Relaxed crystal structures

YOBr2 (C2/m), relaxed in r2SCAN+rVV10:
{"group": "C2/m", "cell": {"a": 5.415, "b": 5.457, "c": 12.85, "beta": 100.27}, "sites": [["Y", "4i", 0.7881, 0, 0.0887], ["O", "4g", 0, 0.2503, 0], ["Br", "4i", 0.3413, 0, 0.217], ["Br", "4i", 0.0874, 0, 0.4242]]}

YOBr3 (Cmc21), relaxed in r2SCAN+rVV10:
{"group": "Cmc2_1", "cell": {"a": 3.839, "b": 36.179, "c": 3.847}, "sites": [["Y", "4a", 0, 0.281, 0.622], ["O", "4a", 0, 0.25, 0.1215], ["Br", "4a", 0, 0.1739, 0.6208], ["Br", "4a", 0, 0.0907, 0.2893], ["Br", "4a", 0, 0.0323, 0.0284]]}

YOBr3 (P21), relaxed in r2SCAN+rVV10:
{"group": "P2_1", "cell": {"a": 3.851, "b": 3.858, "c": 16.579, "beta": 90.92}, "sites": [["Y", "2a", 0.7542, 0.621, 0.5674], ["O", "2a", 0.7503, 0.1205, 0.5001], ["Br", "2a", 0.7383, 0.6201, 0.3348], ["Br", "2a", 0.3753, 0.2617, 0.1772], ["Br", "2a", 0.1358, -0.0106, 0.0627]]}

UO2Br2 (Cmmm), relaxed in r2SCAN+rVV10:
{"group": "Cmmm", "cell": {"a": 7.763, "b": 7.321, "c": 4.384}, "sites": [["U", "2a", 0, 0, 0], ["O", "4g", 0.2259, 0, 0], ["Br", "4j", 0, 0.2538, 0.5]]}

LaOBr3 (Cmc21), relaxed in r2SCAN+rVV10:
{"group": "Cmc2_1", "cell": {"a": 4.051, "b": 35.813, "c": 4.065}, "sites": [["La", "4a", 0, 0.2844, 0.635], ["O", "4a", 0, 0.25, 0.1344], ["Br", "4a", 0, 0.1713, 0.6347], ["Br", "4a", 0, 0.09, 0.2942], ["Br", "4a", 0, 0.032, 0.0277]]}

LaOBr3 (P21), relaxed in r2SCAN+rVV10:
{"group": "P2_1", "cell": {"a": 4.114, "b": 4.115, "c": 15.158, "beta": 91.27}, "sites": [["La", "2a", 0.2572, 0.635, 0.5796], ["O", "2a", 0.2496, 0.134, 0.5], ["Br", "2a", 0.2346, 0.6347, 0.3195], ["Br", "2a", 0.5987, 0.2551, 0.1746], ["Br", "2a", 0.8548, -0.0389, 0.0619]]}

TiOBr2 (Imm2), relaxed in r2SCAN:
{"group": "Imm2", "cell": {"a": 3.666, "b": 13.303, "c": 3.784}, "sites": [["Ti", "2a", 0, 0, 0.078], ["O", "2a", 0, 0, 0.5236], ["Br", "4d", 0.5, 0.1362, 0.0178]]}

LaOBr2 (C2/m), relaxed in r2SCAN+rVV10:
{"group": "C2/m", "cell": {"a": 5.77, "b": 5.899, "c": 11.795, "beta": 105.6}, "sites": [["La", "4i", 0.8089, 0, 0.1058], ["O", "4g", 0, 0.2505, 0], ["Br", "4i", 0.3824, 0, 0.2396], ["Br", "4i", 0.1052, 0, 0.4275]]}
